Relaxed point defects in InP (F-43m)

Each is one defect in a periodic cell, named by the atoms that it adds and removes. Nearby atoms may have rearranged, and its site needn't be the most stable one. Unless it was free, the lattice is the bulk crystal's, which may come from another functional.

One interstitial Fe atom (FeIn27P27, charge +2, atomic moments summing to 3.7 μB), loosely relaxed in HSE06:
55
Lattice="-8.8602 0 8.8602 0 8.8602 8.8602 -8.8602 8.8602 0" pbc="T T T"
In -0.048 0.061 0.044
In -2.94 2.955 0.02
In -5.917 5.912 0.137
In -2.915 0.06 2.911
In -0.03 2.95 2.926
In -5.901 2.96 2.97
In -8.853 5.91 2.965
In -2.969 5.899 2.971
In -5.919 8.847 2.967
P -4.435 4.426 4.439
P -7.382 7.371 4.436
P -10.329 10.341 4.452
In -5.908 0.119 5.911
In -8.848 2.96 5.917
In -2.967 2.96 5.903
In -11.68 5.913 5.902
In -5.908 5.906 5.909
In -0.135 5.91 5.919
In -8.852 8.847 5.899
In -2.964 8.845 5.92
In -5.909 11.673 5.91
P -7.379 4.426 7.382
P -10.318 7.397 7.408
P -4.431 7.369 7.386
P -13.274 10.346 7.405
P -7.402 10.306 7.407
P -10.357 13.261 7.406
In -8.847 5.898 8.849
In -5.915 2.961 8.851
In -2.962 5.909 8.855
In -5.897 8.844 8.853
In -11.81 8.865 8.868
In -8.862 11.807 8.866
P -10.341 4.455 10.338
P -7.403 7.397 10.324
P -16.225 10.34 10.349
P -10.337 10.333 10.339
P -4.452 10.341 10.331
P -13.272 13.262 10.322
P -10.338 16.225 10.341
P -13.272 7.396 10.36
P -7.4 13.262 10.362
In -5.898 5.912 11.683
In -8.868 8.866 11.81
In -11.812 11.805 11.815
P -10.354 7.396 13.275
P -13.273 10.307 13.277
P -7.401 10.344 13.277
P -16.192 13.318 13.348
P -10.317 13.262 13.277
P -13.309 16.194 13.321
Fe -14.783 14.807 14.756
P -10.349 10.342 16.227
P -13.346 13.329 16.191
P -16.22 16.194 16.229

One interstitial Fe atom (FeIn27P27, charge +1, atomic moments summing to 2.9 μB), relaxed in HSE06:
55
Lattice="-8.8602 0 8.8602 0 8.8602 8.8602 -8.8602 8.8602 0" pbc="T T T"
In -5.944 5.921 0.09
In -2.931 0.072 2.931
In -5.908 2.95 2.967
In -8.866 5.919 2.951
In -2.966 5.898 2.967
In -5.917 8.847 2.954
P -4.436 4.419 4.439
P -7.383 7.371 4.433
P -10.316 10.358 4.445
In -5.908 0.037 5.911
In -8.852 2.95 5.91
In -2.964 2.951 5.91
In -11.724 5.92 5.876
In -5.907 5.905 5.911
In -0.091 5.916 5.944
In -8.861 8.848 5.898
In -2.955 8.846 5.917
In -5.912 11.681 5.908
P -7.378 4.419 7.382
P -10.327 7.383 7.395
P -4.429 7.372 7.389
P -13.285 10.325 7.391
P -7.402 10.301 7.407
P -10.356 13.265 7.408
In -8.888 0.071 8.884
In -11.826 2.991 8.856
In -5.906 2.951 8.853
In -8.852 5.898 8.851
In -2.952 5.917 8.87
In -5.9 8.845 8.865
In -11.816 8.853 8.862
In -8.866 11.804 8.869
P -10.341 4.448 10.337
P -13.283 7.379 10.35
P -7.395 7.379 10.332
P -10.336 10.316 10.341
P -4.444 10.355 10.319
P -13.274 13.267 10.327
P -10.338 16.258 10.34
P -16.231 10.355 10.358
P -7.4 13.266 10.359
In -5.873 5.923 11.733
In -8.858 2.992 11.814
In -8.86 8.852 11.819
In -11.809 11.803 11.811
P -10.347 7.379 13.287
P -13.274 10.303 13.276
P -7.389 10.326 13.291
P -10.319 13.266 13.275
P -13.27 16.232 13.277
P -16.184 13.321 13.359
Fe -14.77 14.769 14.77
P -10.362 10.356 16.234
P -13.357 13.329 16.177
P -16.264 16.229 16.265

One interstitial Fe atom (FeIn27P27, atomic moments summing to 2.1 μB), loosely relaxed in HSE06:
55
Lattice="-8.8602 0 8.8602 0 8.8602 8.8602 -8.8602 8.8602 0" pbc="T T T"
In -0.041 0.061 0.039
In -5.945 5.946 0.002
In -5.903 2.958 2.948
In -8.836 5.909 2.928
In -5.909 8.834 2.933
P -4.423 4.427 4.426
P -7.379 7.373 4.427
P -10.333 10.336 4.432
In -5.928 0.049 5.929
In -8.848 2.953 5.904
In -2.947 2.958 5.904
In -11.717 5.877 5.855
In -5.901 5.905 5.903
In -0.005 5.941 5.946
In -8.871 8.845 5.897
In -2.932 8.835 5.911
In -5.885 11.644 5.888
P -7.38 4.427 7.382
P -10.336 7.363 7.38
P -4.423 7.373 7.384
P -13.276 10.341 7.389
P -7.389 10.285 7.398
P -10.323 13.281 7.381
In -5.903 2.951 8.846
In -11.787 14.767 8.838
In -8.858 5.903 8.864
In -5.894 8.84 8.879
In -11.81 8.854 8.853
In -8.849 11.809 8.853
P -10.334 4.425 10.338
P -13.284 7.373 10.326
P -7.369 7.356 10.348
P -10.324 10.323 10.331
P -4.427 10.335 10.339
P -13.244 13.261 10.285
P -7.375 13.284 10.326
P -10.347 16.241 10.349
P -16.232 10.357 10.358
In -14.709 14.723 11.729
In -11.809 5.91 11.81
In -8.849 8.85 11.813
In -17.702 11.841 11.832
In -11.811 11.807 11.814
In -11.827 17.708 11.828
P -10.284 13.266 13.248
P -10.324 7.373 13.288
P -13.256 10.262 13.258
P -7.387 10.342 13.28
P -13.334 16.26 13.342
P -16.235 13.307 13.372
Fe -14.321 14.24 14.329
P -10.358 10.36 16.235
P -13.364 13.316 16.234
P -16.282 16.312 16.282
In -11.836 11.843 17.704

One interstitial Fe atom (FeIn27P27, charge +4, atomic moments summing to 3.7 μB), relaxed in HSE06:
55
Lattice="-8.8602 0 8.8602 0 8.8602 8.8602 -8.8602 8.8602 0" pbc="T T T"
In -2.908 2.919 0.045
In -0.061 0.073 0.063
In -5.91 5.915 0.166
In -2.891 0.072 2.892
In -0.045 2.916 2.907
In -5.905 2.972 2.97
In -8.841 5.91 2.969
In -2.973 5.903 2.976
In -5.91 8.841 2.973
P -4.432 4.415 4.438
P -7.376 7.361 4.439
P -10.329 10.328 4.473
In -5.905 0.168 5.908
In -8.843 2.972 5.907
In -2.966 2.972 5.911
In -11.647 5.914 5.901
In -5.905 5.905 5.908
In -0.163 5.917 5.913
In -8.841 8.842 5.904
In -2.971 8.841 5.912
In -5.905 11.647 5.906
P -7.376 4.417 7.38
P -10.316 7.394 7.413
P -4.434 7.361 7.38
P -13.261 10.344 7.412
P -7.401 10.302 7.406
P -10.35 13.257 7.408
In -5.904 2.972 8.846
In -8.839 5.902 8.841
In -2.968 5.91 8.844
In -5.9 8.842 8.844
In -11.799 8.877 8.873
In -8.861 11.812 8.864
P -10.336 4.459 10.339
P -7.41 7.395 10.319
P -16.2 10.328 10.345
P -10.337 10.34 10.338
P -4.468 10.329 10.331
P -13.267 13.258 10.319
P -10.334 16.194 10.339
P -13.259 7.395 10.358
P -7.402 13.255 10.356
In -5.901 5.915 11.651
In -8.872 8.88 11.8
In -11.812 11.815 11.811
P -10.353 7.397 13.262
P -13.266 10.3 13.27
P -7.408 10.345 13.264
P -10.316 13.256 13.268
P -16.172 13.339 13.363
P -13.349 16.166 13.356
Fe -14.765 14.762 14.769
P -10.342 10.328 16.203
P -13.358 13.34 16.175
P -16.178 16.167 16.185

One interstitial Fe atom (FeIn27P27, charge -2, atomic moments summing to 2 μB), loosely relaxed in HSE06:
55
Lattice="-8.8602 0 8.8602 0 8.8602 8.8602 -8.8602 8.8602 0" pbc="T T T"
In -5.883 8.775 2.906
P -4.4 4.4 4.408
P -7.37 7.352 4.412
P -10.295 10.326 4.397
In -11.624 5.885 5.801
In -5.884 5.884 5.89
In -8.867 8.818 5.893
In -2.91 8.786 5.88
In -5.92 11.535 5.907
In -11.786 11.783 5.897
P -7.363 4.399 7.37
P -10.331 7.366 7.398
P -4.404 7.354 7.376
P -7.435 10.247 7.446
P -13.247 10.282 7.365
P -10.28 13.242 7.355
In -8.847 0.025 8.839
In -8.836 5.887 8.848
In -14.716 11.779 8.804
In -11.744 14.735 8.778
In -5.886 8.815 8.872
In -11.712 8.919 8.923
In -8.929 11.719 8.933
In -5.892 14.744 8.855
P -13.2 13.246 10.16
P -10.313 4.384 10.309
P -13.246 7.354 10.288
P -7.385 7.366 10.345
P -16.197 10.326 10.327
P -4.393 10.332 10.294
P -7.352 13.241 10.288
P -10.295 16.218 10.301
P -10.472 10.468 10.476
In -5.793 5.879 11.633
In -8.919 8.919 11.718
In -11.781 5.894 11.785
In -17.628 11.849 11.837
In -5.892 11.785 11.791
In -8.771 14.737 11.75
In -11.789 17.694 11.784
In -12.525 12.478 12.529
P -10.16 13.256 13.207
P -10.284 7.354 13.255
P -13.294 10.133 13.283
P -7.357 10.282 13.254
P -13.263 16.273 13.293
P -16.182 13.277 13.396
Fe -14.066 14.02 14.05
In -8.802 11.783 14.718
In -14.736 17.709 14.743
In -17.706 14.741 14.752
P -10.332 10.337 16.197
P -13.406 13.311 16.157
P -16.234 16.241 16.237
In -11.854 11.866 17.615

One interstitial Fe atom (FeIn27P27, charge -4, atomic moments summing to 2.2 μB), loosely relaxed in HSE06:
55
Lattice="-8.8602 0 8.8602 0 8.8602 8.8602 -8.8602 8.8602 0" pbc="T T T"
In -2.902 0.107 2.883
In -5.908 2.982 2.925
In -8.8 5.98 2.929
P -4.423 4.456 4.412
P -7.357 7.47 4.395
P -10.296 10.379 4.405
In -8.813 2.977 5.845
In -2.94 2.973 5.898
In -5.891 5.984 5.88
In -8.901 8.844 5.901
In -6.919 12.448 6.922
P -4.419 7.498 7.326
P -7.361 4.47 7.352
P -10.322 7.352 7.387
P -13.264 10.312 7.35
P -10.344 13.272 7.392
P -7.616 10.111 7.631
In -11.757 3.045 8.723
In -2.924 5.987 8.728
In -5.902 14.579 8.725
In -5.868 2.966 8.804
In -8.786 5.959 8.907
In -11.825 8.815 8.858
In -5.913 8.811 8.944
In -9.042 11.742 9.036
P -13.154 13.279 10.137
P -10.326 4.452 10.311
P -13.354 7.32 10.26
P -16.221 10.351 10.276
P -4.404 10.424 10.252
P -10.298 16.302 10.263
P -7.445 13.282 10.368
P -7.225 7.248 10.491
P -10.444 10.232 10.48
In -8.792 3.013 11.796
In -11.806 5.954 11.774
In -8.804 8.775 11.82
In -14.673 8.924 11.768
In -11.9 11.884 11.877
In -14.404 14.566 11.909
P -16.089 13.214 13.19
P -10.22 13.298 13.184
P -13.153 16.329 13.248
P -10.31 7.345 13.316
P -7.334 10.312 13.262
P -13.404 10.443 13.321
Fe -13.945 12.58 13.938
In -11.824 8.972 14.626
In -11.687 14.742 14.641
In -17.629 14.626 14.702
In -14.711 17.696 14.733
P -13.139 13.262 15.999
P -10.29 10.347 16.169
P -16.206 16.228 16.173
In -8.783 8.874 17.621
